Relaxed structures from a DFT study of these cases:
- a Si vacancy with added H near the interface of HfO2/SiO2 on Si0.75Ge0.25(001) strained to Si
- a Si vacancy near the interface of HfO2/SiO2 on Si0.75Ge0.25(001) strained to Si

They can include metastable forms and reference structures, such as a clean host or a free molecule. Learned potentials proposed many of the starting structures, and made any amorphous part.

A periodic cell (Ge22H4Hf33O130Si99, charge +1, net moment 1 μB), relaxed in r2SCAN:
288
Lattice="10.8885 0 0 0 10.8885 0 1.0626 -0.3853 38.1647" pbc="T T T"
O 2.805 2.772 0.103
O 8.271 8.144 0.15
Si 4.016 3.863 0.23
Si 9.445 9.27 0.207
Si 1.559 1.751 0.328
Si 1.962 7.053 0.297
Si 4.029 9.393 0.29
Si 7.172 6.98 0.402
Si 7.465 1.8 0.495
Si 9.102 3.571 0.497
Si 0.203 8.131 1.509
Si 8.477 0.048 1.645
Ge 2.784 0.059 1.551
Si 5.634 2.772 1.62
Si 3.032 5.503 1.647
Ge 5.547 8.174 1.632
Ge 8.26 5.389 1.744
Ge 10.915 2.748 1.77
Si 4.241 1.379 2.951
Ge 1.512 4.209 3.001
Si 9.763 6.789 2.973
Si 1.473 9.523 2.975
Ge 6.973 9.61 2.973
Si 6.869 4.094 3.142
Si 4.291 6.806 3.117
Si 9.721 1.294 3.184
Si 5.567 0.044 4.375
Ge 2.866 2.729 4.377
Si 8.295 2.713 4.433
Si 0.153 5.5 4.442
Si 2.866 8.202 4.371
Ge 8.35 8.154 4.361
Si 5.6 5.471 4.526
Si 0.207 10.839 4.481
Si 1.509 1.366 5.836
Si 6.929 1.365 5.761
Si 4.212 4.09 5.789
Si 9.677 4.094 5.787
Si 6.989 6.827 5.844
Si 1.519 6.852 5.752
Si 9.687 9.518 5.784
Si 4.231 9.561 5.765
Si 2.913 0.043 7.177
Ge 8.304 0.005 7.158
Ge 5.565 2.705 7.159
Si 10.987 2.72 7.201
Ge 2.854 5.469 7.15
Si 8.356 5.456 7.192
Ge 11.016 8.141 7.171
Si 5.607 8.223 7.165
Si 1.474 4.1 8.526
Si 4.264 6.831 8.502
Ge 1.5 9.573 8.539
Si 4.248 1.36 8.603
Si 9.607 1.366 8.619
Ge 6.96 4.083 8.573
Si 9.667 6.801 8.602
Si 6.959 9.554 8.589
Si 10.985 0.009 9.939
Si 2.892 2.801 9.876
Si 11.022 5.418 9.935
Si 5.598 5.495 9.899
Ge 2.887 8.14 9.918
Si 5.627 0.024 9.998
Si 8.319 8.2 9.954
Ge 8.143 2.625 10.135
Si 1.543 1.386 11.133
Si 4.249 4.172 11.236
Si 9.661 4.045 11.275
Si 1.501 6.782 11.289
Si 6.954 6.821 11.275
Si 4.301 9.494 11.254
Si 9.639 9.56 11.378
Si 6.691 1.271 11.73
Ge 2.998 0.12 12.483
Ge 11.058 2.652 12.552
Ge 8.384 5.499 12.63
Si 2.956 5.523 12.659
Ge 5.649 8.165 12.736
Si 11.099 8.196 12.663
Si 8.289 -0.067 12.929
Si 4.627 1.305 13.802
Si 1.65 9.613 13.831
Ge 1.644 4.02 13.859
Si 9.782 1.346 14.095
Si 9.868 6.776 14.06
Si 4.135 6.955 14.155
Ge 7.012 9.366 14.419
Si 7.308 4.529 14.515
Si 2.901 2.479 15.097
Si 0.644 0.232 15.264
Si 11.093 5.179 15.275
Si 5.054 10.413 15.348
Si 3.221 8.816 15.358
O 1.861 1.295 15.547
Si 8.871 2.998 15.461
Si 5.583 5.702 15.461
O 7.241 6.224 15.541
Si 8.282 7.615 15.567
O 10.055 4.05 15.925
H 0.967 5.884 16.326
O 3.219 3.236 16.51
H 5.265 0.042 16.731
O 8.282 2.171 16.73
O 11.257 10.39 16.707
O 2.443 8.683 16.819
O 5.094 5.575 16.987
O 8.74 7.8 17.124
Si 1.245 9.404 17.68
O 6.591 3.666 17.927
Si 2.686 3.282 18.057
Si 7.912 2.749 18.208
O 1.171 3.91 18.19
O 10.161 5.853 18.168
O 11.108 8.292 18.242
Si 5.368 4.661 18.31
Si 9.764 7.409 18.354
O 2.724 1.79 18.646
O 9.306 3.444 18.695
O 3.913 4.101 18.767
Si 10.621 4.431 18.826
O 1.914 10.209 18.906
O 7.374 1.602 19.182
O 5.972 5.558 19.495
Si 2.096 0.734 19.695
O 9.012 7.671 19.782
O 0.624 1.325 20.067
O 6.699 10.096 20.141
Si 7.551 0.577 20.423
O 10.845 4.686 20.391
O 9.162 0.324 20.507
O 2.981 0.578 21.026
Si 6.435 5.185 21.01
Si 10.414 1.059 21.203
O 7.887 4.531 21.226
Si 9.234 7.981 21.374
Hf 6.037 8.821 21.488
O 5.335 4.146 21.626
O 6.434 6.668 21.682
O 10.422 8.943 21.668
O 7.139 1.198 21.842
O 3.305 5.752 21.816
Hf 9.777 4.474 21.991
O 4.186 8.229 22.01
O 10.052 2.429 22.062
O 9.366 6.583 22.24
O 7.909 8.584 22.203
O 2.896 3.136 22.329
O 1.59 7.69 22.288
Si 3.929 4.361 22.366
O 11.023 0.268 22.481
Si 3.056 7.184 22.515
O 5.415 10.288 22.744
Hf 3.188 1.033 22.955
O 11.333 4.82 23.306
Hf 0.719 9.223 23.254
O 2.603 9.952 23.43
Hf 7.621 6.65 23.507
Hf 6.611 0.848 23.727
O 4.938 1.961 23.755
O 1.61 1.804 23.871
O 3.866 4.604 24.018
O 6.506 5.021 23.977
Hf 10.457 1.529 24.119
O 8.896 4.865 24.104
O 8.436 1.983 24.18
O 3.383 7.214 24.191
O 5.913 7.63 24.194
Hf 1.874 3.819 24.338
Hf 4.459 9.198 24.293
O 11.496 7.822 24.796
Hf 10.459 6.03 24.902
O 10.661 10.59 24.885
O 8.767 7.458 24.955
Hf 5.07 5.931 25.143
O 6.239 10.146 25.064
O 3.734 0.334 25.205
Hf 7.533 3.611 25.174
O 11.027 3.067 25.411
O 1.409 5.475 25.63
O 6.609 1.67 25.722
Hf 4.57 2.199 25.892
O 2.74 3 26.056
O 5.613 4.013 26.079
Hf 2.179 7.314 26.167
O 3.736 8.771 26.187
O 6.725 6.269 26.479
O 3.785 6.026 26.663
O 8.62 9.765 26.687
O 9.816 5.99 26.772
Hf 6.835 -0.255 26.935
Hf 10.54 10.416 26.944
O 1.471 0.77 27.002
Hf 8.319 7.584 26.953
O 1.296 9.111 27.022
O 8.018 3.755 27.067
Hf 3.034 10.47 27.063
O 9.939 1.45 27.187
Hf 0.952 2.708 27.317
O 4.709 0.875 27.509
O 6.515 8.802 27.723
Hf 6.526 4.909 28.05
O 1.961 6.897 28.225
O 9.987 7.937 28.186
O 7.282 1.123 28.361
O 10.406 3.905 28.363
Hf 8.892 2.487 28.539
O 2.258 3.778 28.474
O 4.922 3.65 28.592
Hf 3.391 5.461 28.647
O 8.039 6.166 28.707
Hf 9.97 5.845 28.916
O 5.237 6.373 29.006
O 2.781 9.716 29.022
O 10.635 10.327 29.027
Hf 0.847 8.504 29.136
Hf 5.61 1.873 29.366
O 0.931 1.858 29.501
O 7.309 3.461 29.561
Hf 5.772 8.315 29.551
O 5.418 10.472 29.816
O 3.739 1.5 30.053
O 11.084 6.928 30.276
O 9.287 1.874 30.435
Hf 2.361 2.959 30.358
O 2.914 5.103 30.534
O 7.386 8.19 30.53
Hf 10.905 0.48 30.742
Hf 3.616 10.354 30.676
O 9.54 4.661 30.894
O 4.406 8.46 31.049
O 0.924 9.354 31.045
O 5.854 2.499 31.399
Hf 7.933 3.236 31.553
O 1.951 0.852 31.755
O 1.056 3.684 31.808
Si 10.577 4.498 32.113
Si 7.711 8.393 32.099
O 3.501 3.372 32.227
O 7.071 4.919 32.228
Hf 11.163 7.862 32.299
O 9.882 0.081 32.433
O 2.39 7.207 32.42
O 9.171 7.83 32.366
O 7.462 9.941 32.469
Hf 2.514 5.178 32.611
Si 4.832 2.595 32.671
O 7.808 1.697 32.788
O 11.233 5.807 32.783
O 6.496 7.581 32.914
O 3.212 9.831 32.858
O 4.261 1.112 33.047
Si 8.409 0.235 33.076
Si 2.748 0.469 33.145
O 4.716 5.934 33.092
Hf 4.05 7.945 33.12
O 9.75 3.58 33.211
Si 6.366 5.927 33.24
O 5.429 3.317 34.009
O 11.188 8.712 34.096
O 1.914 0.774 34.459
O 2.429 5.176 34.577
O 8.257 0.053 34.703
O 7.17 5.824 34.658
Si 9.963 3.425 34.871
O 3.409 7.588 34.98
O 11.49 2.877 35.217
O 8.773 2.497 35.418
O 9.624 4.902 35.421
O 9.244 7.456 35.406
O 3.471 2.53 35.492
Si 5.097 2.787 35.53
Si 10.744 8.123 35.522
Si 1.937 1.953 35.58
Si 8.473 6.046 35.611
Si 2.426 6.428 35.595
Si 7.79 1.228 35.706
O 6.177 1.555 35.665
O 11.809 6.963 35.888
O 5.422 3.774 36.795
O 10.792 9.193 36.781
O 1.829 1.261 37.045
O 2.825 5.848 37.071
O 7.852 5.966 37.115
O 8.098 0.763 37.217
H 10.666 3.626 37.347
H 5.746 9.583 37.252
O 3.97 7.915 37.99

A periodic cell (Ge22H4Hf33O130Si99, charge +2), relaxed in r2SCAN:
288
Lattice="10.8885 0 0 0 10.8885 0 1.0626 -0.3853 38.1647" pbc="T T T"
O 2.799 2.772 0.131
Si 4.014 3.858 0.219
O 8.272 8.144 0.179
Si 9.446 9.269 0.194
Si 1.552 1.749 0.317
Si 1.964 7.046 0.279
Si 4.035 9.392 0.279
Si 7.174 6.975 0.39
Si 7.463 1.797 0.477
Si 9.105 3.569 0.481
Si 0.209 8.127 1.509
Si 8.475 0.049 1.647
Ge 2.784 0.053 1.555
Si 5.635 2.766 1.621
Si 3.029 5.501 1.649
Ge 5.55 8.175 1.642
Ge 8.261 5.376 1.748
Ge 10.907 2.747 1.777
Si 4.239 1.373 2.944
Ge 1.512 4.204 2.993
Si 9.76 6.786 2.959
Si 1.47 9.52 2.975
Ge 6.976 9.61 2.97
Si 6.868 4.086 3.144
Si 4.289 6.803 3.115
Si 9.717 1.291 3.187
Si 5.564 0.038 4.391
Ge 2.865 2.723 4.388
Si 8.292 2.708 4.445
Si 0.144 5.487 4.449
Ge 8.354 8.147 4.373
Si 2.865 8.2 4.379
Si 5.598 5.467 4.528
Si 0.205 10.834 4.486
Si 1.509 6.849 5.744
Si 1.502 1.361 5.842
Si 6.927 1.359 5.767
Si 4.213 4.085 5.787
Si 9.671 4.089 5.797
Si 6.984 6.82 5.847
Si 9.685 9.518 5.789
Si 4.226 9.554 5.775
Si 2.91 0.04 7.188
Ge 8.299 -0.003 7.171
Ge 5.56 2.703 7.174
Si 10.985 2.714 7.217
Si 8.349 5.449 7.205
Ge 2.846 5.457 7.158
Ge 11.016 8.134 7.184
Si 5.605 8.208 7.181
Si 1.467 4.099 8.535
Si 4.249 6.817 8.506
Ge 1.496 9.571 8.544
Si 4.239 1.361 8.615
Si 9.589 1.37 8.632
Ge 6.942 4.088 8.585
Si 9.659 6.798 8.609
Si 6.951 9.549 8.599
Si 10.977 0.005 9.944
Si 2.9 2.815 9.904
Si 11.015 5.412 9.946
Si 5.573 5.471 9.943
Ge 2.883 8.13 9.927
Si 5.616 0.016 10.002
Si 8.313 8.195 9.964
Ge 8.128 2.632 10.155
Si 1.53 1.392 11.127
Si 9.652 4.047 11.29
Si 4.256 4.145 11.294
Si 1.497 6.777 11.292
Si 6.945 6.819 11.285
Si 4.297 9.484 11.256
Si 9.635 9.556 11.382
Si 6.658 1.256 11.76
Ge 2.984 0.113 12.466
Ge 11.056 2.653 12.562
Ge 8.379 5.502 12.643
Si 2.956 5.526 12.671
Ge 5.65 8.168 12.746
Si 11.099 8.192 12.672
Si 8.295 -0.071 12.941
Si 4.624 1.308 13.752
Si 1.648 9.614 13.829
Ge 1.633 4.032 13.864
Si 9.783 1.35 14.104
Si 9.864 6.778 14.068
Si 4.133 6.965 14.164
Ge 7.016 9.368 14.427
Si 7.301 4.536 14.527
Si 2.908 2.499 15.088
Si 0.654 0.239 15.266
Si 11.089 5.184 15.29
Si 5.064 10.435 15.332
Si 3.224 8.833 15.36
O 1.892 1.287 15.509
Si 8.865 2.999 15.472
Si 5.575 5.707 15.474
O 7.235 6.228 15.541
Si 8.281 7.615 15.579
O 10.049 4.053 15.923
H 0.972 5.891 16.331
O 3.224 3.24 16.503
H 5.26 0.102 16.702
O 8.277 2.167 16.732
O 11.272 10.406 16.707
O 2.452 8.7 16.815
O 5.084 5.583 16.994
O 8.74 7.802 17.128
Si 1.251 9.412 17.688
O 6.594 3.677 17.909
Si 2.687 3.281 18.057
Si 7.909 2.755 18.214
O 1.173 3.913 18.178
O 10.167 5.854 18.157
O 11.112 8.293 18.224
Si 5.37 4.662 18.316
Si 9.77 7.409 18.359
O 2.721 1.784 18.629
O 9.309 3.448 18.683
O 3.916 4.095 18.763
Si 10.624 4.433 18.828
O 1.918 10.209 18.912
O 7.363 1.613 19.185
O 5.976 5.559 19.495
Si 2.101 0.74 19.699
O 9.018 7.672 19.781
O 0.63 1.332 20.063
O 6.702 10.099 20.135
Si 7.552 0.58 20.423
O 10.849 4.689 20.387
O 9.166 0.335 20.489
O 2.992 0.587 21.022
Si 6.44 5.188 21.013
Si 10.415 1.064 21.198
O 7.893 4.532 21.216
Si 9.238 7.986 21.375
Hf 6.039 8.827 21.488
O 5.339 4.148 21.623
O 6.44 6.672 21.679
O 10.428 8.948 21.657
O 7.147 1.197 21.843
O 3.31 5.754 21.811
Hf 9.78 4.478 21.994
O 4.189 8.23 22.003
O 10.053 2.434 22.056
O 9.369 6.587 22.238
O 7.913 8.59 22.201
O 2.9 3.138 22.326
O 1.593 7.692 22.281
Si 3.933 4.364 22.365
O 11.021 0.271 22.475
Si 3.059 7.186 22.51
O 5.416 10.293 22.742
Hf 3.193 1.038 22.956
Hf 0.723 9.225 23.249
O 11.337 4.824 23.301
O 2.605 9.956 23.424
Hf 7.624 6.655 23.507
Hf 6.614 0.85 23.728
O 4.941 1.966 23.755
O 1.611 1.806 23.867
O 3.869 4.607 24.015
O 6.51 5.026 23.974
Hf 10.458 1.531 24.114
O 8.9 4.867 24.098
O 8.438 1.986 24.177
O 3.385 7.217 24.186
O 5.916 7.634 24.19
Hf 1.878 3.822 24.334
Hf 4.46 9.201 24.291
O 11.499 7.823 24.789
Hf 10.463 6.032 24.899
O 10.664 10.592 24.88
O 8.771 7.461 24.953
Hf 5.072 5.934 25.14
O 6.24 10.148 25.062
O 3.735 0.337 25.201
Hf 7.536 3.614 25.172
O 11.028 3.071 25.406
O 1.411 5.476 25.627
O 6.612 1.672 25.722
Hf 4.573 2.205 25.891
O 2.741 3.002 26.052
O 5.616 4.017 26.077
Hf 2.181 7.317 26.161
O 3.738 8.774 26.184
O 6.727 6.271 26.476
O 3.787 6.029 26.66
O 8.623 9.766 26.683
O 9.816 5.988 26.769
Hf 6.838 -0.256 26.932
Hf 8.321 7.585 26.95
Hf 10.541 10.419 26.936
O 1.472 0.773 27
O 1.295 9.112 27.017
O 8.019 3.755 27.066
Hf 3.035 10.473 27.056
O 9.94 1.452 27.182
Hf 0.951 2.711 27.309
O 4.708 0.878 27.508
O 6.519 8.8 27.721
Hf 6.526 4.91 28.044
O 1.958 6.895 28.221
O 9.988 7.934 28.185
O 7.283 1.121 28.361
O 10.406 3.904 28.363
Hf 8.891 2.487 28.533
O 2.257 3.777 28.472
O 4.92 3.648 28.587
Hf 3.389 5.462 28.639
O 8.039 6.163 28.705
Hf 9.97 5.845 28.908
O 5.236 6.372 29.004
O 2.781 9.712 29.015
O 10.635 10.327 29.022
Hf 0.848 8.505 29.128
Hf 5.608 1.872 29.357
O 0.93 1.857 29.503
Hf 5.774 8.312 29.545
O 7.305 3.458 29.559
O 5.414 10.465 29.81
O 3.74 1.497 30.056
O 11.081 6.931 30.277
O 9.283 1.872 30.434
Hf 2.362 2.956 30.352
O 2.912 5.105 30.531
O 7.387 8.187 30.528
Hf 10.903 0.48 30.735
Hf 3.613 10.35 30.667
O 9.537 4.657 30.896
O 4.407 8.456 31.049
O 0.929 9.354 31.04
O 5.857 2.491 31.399
Hf 7.932 3.231 31.544
O 1.951 0.851 31.757
O 1.058 3.684 31.806
Si 10.578 4.497 32.11
Si 7.71 8.394 32.096
O 3.502 3.373 32.225
O 7.073 4.914 32.231
Hf 11.16 7.86 32.282
O 9.884 0.076 32.432
O 2.388 7.207 32.42
O 9.169 7.834 32.375
O 7.457 9.943 32.468
Hf 2.513 5.178 32.597
Si 4.831 2.593 32.665
O 7.813 1.701 32.799
O 11.231 5.806 32.782
O 6.497 7.58 32.913
O 3.217 9.831 32.861
Si 8.41 0.234 33.069
Si 2.749 0.468 33.141
O 4.26 1.118 33.064
O 4.716 5.932 33.091
Hf 4.053 7.945 33.106
O 9.757 3.578 33.215
Si 6.365 5.927 33.232
O 5.428 3.318 34.008
O 11.197 8.704 34.094
O 1.917 0.771 34.461
O 2.424 5.169 34.573
O 8.261 0.048 34.701
O 7.168 5.824 34.658
Si 9.965 3.423 34.866
O 3.414 7.587 34.982
O 11.489 2.877 35.23
O 8.78 2.495 35.433
O 9.624 4.896 35.432
O 9.248 7.453 35.419
O 3.472 2.527 35.513
Si 5.097 2.783 35.519
Si 10.752 8.115 35.51
Si 1.937 1.953 35.571
Si 8.474 6.042 35.599
Si 2.43 6.425 35.579
Si 7.792 1.226 35.693
O 6.179 1.556 35.672
O 11.817 6.965 35.907
O 5.42 3.767 36.796
O 10.788 9.19 36.779
O 1.823 1.262 37.046
O 2.833 5.84 37.063
O 7.853 5.966 37.112
O 8.093 0.753 37.213
H 5.751 9.585 37.243
H 10.689 3.64 37.347
O 3.978 7.91 37.999

A periodic cell (Ge22H4Hf33O130Si99, charge +3, net moment 1 μB), relaxed in r2SCAN:
288
Lattice="10.8885 0 0 0 10.8885 0 1.0626 -0.3853 38.1647" pbc="T T T"
O 2.848 2.785 0.151
Si 4.054 3.883 0.181
Si 2.009 7.062 0.24
O 8.327 8.146 0.202
Si 9.485 9.285 0.159
Si 4.091 9.409 0.234
Si 1.594 1.769 0.294
Si 7.514 1.814 0.429
Si 9.162 3.587 0.433
Si 7.221 6.981 0.366
Ge 2.846 0.068 1.548
Si 0.266 8.155 1.489
Si 8.523 0.074 1.627
Si 5.699 2.797 1.592
Si 3.075 5.523 1.636
Ge 5.6 8.2 1.636
Ge 8.326 5.38 1.741
Ge 0.06 2.775 1.778
Si 4.317 1.399 2.905
Si 9.825 6.804 2.922
Ge 7.036 9.631 2.943
Ge 1.567 4.227 2.968
Si 1.529 9.535 2.959
Si 6.922 4.096 3.13
Si 4.338 6.823 3.099
Si 9.767 1.306 3.173
Si 5.628 0.062 4.378
Si 8.347 2.722 4.436
Ge 2.947 2.753 4.366
Si 0.197 5.513 4.441
Si 2.916 8.217 4.373
Ge 8.419 8.169 4.356
Si 0.269 -0.033 4.468
Si 5.654 5.485 4.508
Si 1.569 6.863 5.746
Si 1.597 1.379 5.794
Si 6.996 1.368 5.763
Si 4.266 4.125 5.785
Si 9.729 4.104 5.773
Si 7.047 6.836 5.811
Si 9.762 9.526 5.77
Si 4.291 9.572 5.753
Ge 5.619 2.725 7.149
Si 5.663 8.215 7.147
Ge 8.38 -0.004 7.162
Si 2.974 0.056 7.172
Si 0.212 2.745 7.15
Ge 2.9 5.495 7.18
Si 8.41 5.479 7.179
Ge 11.077 8.153 7.192
Si 9.776 1.362 8.532
Si 1.52 4.118 8.547
Ge 6.998 4.122 8.539
Si 4.311 6.867 8.526
Ge 1.584 9.579 8.546
Si 4.302 1.385 8.585
Si 9.724 6.799 8.606
Si 7.033 9.511 8.565
Si 5.687 0.009 9.926
Si 2.931 2.799 9.891
Si 5.636 5.512 9.922
Si 11.086 0.016 9.96
Ge 8.376 2.704 9.956
Si 11.073 5.443 9.98
Ge 2.971 8.204 9.991
Si 8.364 8.158 9.982
Si 1.625 1.399 11.191
Si 4.196 4.257 11.245
Si 7.13 1.203 11.328
Si 9.681 4.096 11.322
Si 1.551 6.82 11.321
Si 6.986 6.786 11.323
Si 9.714 9.54 11.349
Si 4.4 9.582 11.324
Ge 3.178 0.273 12.613
Ge 11.069 2.645 12.572
Si 11.108 8.18 12.729
Ge 8.156 5.271 12.767
Si 2.946 5.563 12.772
Ge 5.695 8.175 12.773
Si 8.365 -0.075 12.897
Ge 1.54 4.07 13.92
Si 1.739 9.654 13.85
Si 9.677 6.762 14.035
Si 9.809 1.305 14.1
Si 4.666 1.632 14.209
Si 4.236 6.945 14.221
Si 6.633 3.717 14.267
Ge 7.026 9.458 14.402
Si 0.637 0.195 15.306
Si 2.749 2.573 15.256
Si 10.825 5.155 15.25
Si 8.607 2.854 15.367
Si 3.292 8.845 15.399
Si 5.744 5.65 15.491
Si 5.129 10.521 15.469
O 1.761 1.334 15.636
Si 8.222 7.702 15.635
O 9.651 4.082 15.713
O 7.093 6.528 15.758
H 0.674 5.763 16.37
O 3.05 3.37 16.612
O 8.174 2.081 16.721
O 11.24 10.29 16.696
O 2.486 8.683 16.827
H 5.457 -0.066 16.89
O 5.043 5.446 16.93
O 8.836 7.973 17.112
Si 1.268 9.367 17.709
O 6.473 3.568 17.928
Si 7.828 2.701 18.199
Si 2.577 3.364 18.177
O 1.051 3.952 18.243
O 10.028 5.871 18.16
Si 5.304 4.63 18.316
O 11.179 8.232 18.296
Si 9.761 7.452 18.377
O 9.211 3.447 18.635
O 2.661 1.851 18.698
O 3.831 4.169 18.843
Si 10.488 4.461 18.852
O 1.937 10.238 18.875
O 7.342 1.549 19.183
O 5.975 5.534 19.459
Si 2.061 0.746 19.715
O 8.989 7.722 19.783
O 0.567 1.285 20.059
O 6.65 10.065 20.14
Si 7.51 0.537 20.434
O 10.72 4.717 20.403
O 9.12 0.282 20.523
O 2.944 0.569 21.037
Si 6.393 5.174 20.994
Si 10.367 1.03 21.21
O 7.833 4.504 21.234
Si 9.19 7.985 21.389
Hf 5.987 8.804 21.497
O 5.282 4.143 21.6
O 6.391 6.658 21.663
O 10.378 8.941 21.694
O 7.098 1.176 21.843
O 3.25 5.741 21.815
Hf 9.703 4.45 22.028
O 4.136 8.216 22.013
O 10.01 2.41 22.055
O 9.31 6.573 22.232
O 7.86 8.578 22.214
O 2.853 3.124 22.325
O 1.54 7.679 22.297
Si 3.884 4.352 22.356
O 10.996 0.26 22.489
Si 3.006 7.171 22.518
O 5.363 10.283 22.747
Hf 3.154 1.023 22.967
O 11.291 4.81 23.306
Hf 0.682 9.216 23.268
O 2.566 9.942 23.439
Hf 7.578 6.644 23.503
Hf 6.571 0.834 23.727
O 4.903 1.958 23.758
O 1.575 1.796 23.88
O 3.83 4.592 24.01
O 6.466 5.01 23.971
Hf 10.421 1.521 24.119
O 8.855 4.857 24.104
O 8.399 1.978 24.175
O 3.34 7.2 24.194
O 5.87 7.619 24.182
Hf 1.838 3.813 24.33
Hf 4.418 9.186 24.291
O 11.457 7.812 24.807
Hf 10.427 6.02 24.898
O 8.731 7.447 24.949
O 10.626 10.582 24.888
Hf 5.03 5.919 25.134
O 6.204 10.131 25.062
O 3.701 0.328 25.206
Hf 7.493 3.6 25.17
O 10.989 3.064 25.409
O 1.374 5.465 25.63
O 6.574 1.658 25.723
Hf 4.535 2.197 25.889
O 2.704 2.996 26.054
O 5.579 4.006 26.081
Hf 2.145 7.305 26.16
O 3.703 8.761 26.188
O 6.692 6.26 26.472
O 3.753 6.015 26.662
O 8.59 9.756 26.681
O 9.778 5.975 26.768
Hf 6.805 -0.267 26.926
Hf 8.286 7.575 26.941
Hf 10.507 10.408 26.937
O 1.439 0.764 27.007
O 1.264 9.104 27.02
O 7.984 3.742 27.064
Hf 3.003 10.465 27.053
O 9.91 1.441 27.181
Hf 0.921 2.704 27.302
O 4.673 0.873 27.512
O 6.492 8.785 27.715
Hf 6.494 4.902 28.039
O 1.922 6.881 28.223
O 9.961 7.925 28.178
O 7.254 1.109 28.358
O 10.376 3.894 28.364
Hf 8.86 2.478 28.524
O 2.226 3.77 28.476
O 4.888 3.639 28.595
Hf 3.359 5.456 28.633
O 8.008 6.152 28.705
Hf 9.939 5.837 28.896
O 5.206 6.363 29.004
O 2.753 9.696 29.011
O 10.604 10.317 29.028
Hf 0.821 8.497 29.119
Hf 5.581 1.861 29.344
O 0.91 1.847 29.512
Hf 5.76 8.298 29.538
O 7.278 3.449 29.557
O 5.387 10.442 29.801
O 3.721 1.48 30.067
Hf 2.346 2.945 30.345
O 11.048 6.926 30.279
O 9.254 1.861 30.434
O 2.892 5.099 30.534
O 7.376 8.182 30.526
Hf 10.882 0.472 30.729
Hf 3.586 10.331 30.656
O 9.516 4.642 30.9
O 4.389 8.438 31.047
O 0.92 9.346 31.036
O 5.846 2.47 31.394
Hf 7.913 3.217 31.529
O 1.936 0.839 31.767
O 1.046 3.673 31.806
Si 10.566 4.486 32.103
Si 7.696 8.395 32.09
O 3.491 3.365 32.226
O 7.067 4.905 32.234
Hf 11.145 7.846 32.257
O 9.871 0.07 32.436
O 2.375 7.197 32.42
O 9.155 7.84 32.389
O 7.437 9.943 32.465
Hf 2.497 5.169 32.582
Si 4.82 2.582 32.653
O 7.801 1.703 32.82
O 11.216 5.795 32.781
O 6.485 7.576 32.912
O 3.216 9.823 32.864
Si 8.396 0.23 33.06
Si 2.744 0.457 33.139
O 4.25 1.118 33.089
O 4.71 5.923 33.098
Hf 4.047 7.936 33.084
O 9.758 3.565 33.22
Si 6.358 5.924 33.225
O 5.431 3.313 33.992
O 11.214 8.691 34.08
O 1.923 0.764 34.472
O 2.41 5.161 34.572
O 8.256 0.036 34.699
O 7.171 5.826 34.656
Si 9.971 3.418 34.857
O 3.414 7.59 34.982
O 11.495 2.876 35.24
O 9.63 4.889 35.437
O 9.261 7.452 35.428
O 3.482 2.535 35.529
O 8.798 2.489 35.454
Si 5.106 2.786 35.495
Si 10.768 8.11 35.489
Si 1.947 1.959 35.557
Si 8.484 6.041 35.577
Si 2.433 6.426 35.558
Si 7.797 1.223 35.675
O 6.187 1.565 35.687
O 11.828 6.97 35.934
O 5.436 3.789 36.768
O 10.801 9.206 36.754
O 1.843 1.278 37.051
O 2.859 5.842 37.05
O 7.874 5.972 37.108
O 8.102 0.742 37.203
H 5.804 9.6 37.2
H 10.783 3.692 37.328
O 4.041 7.917 37.982
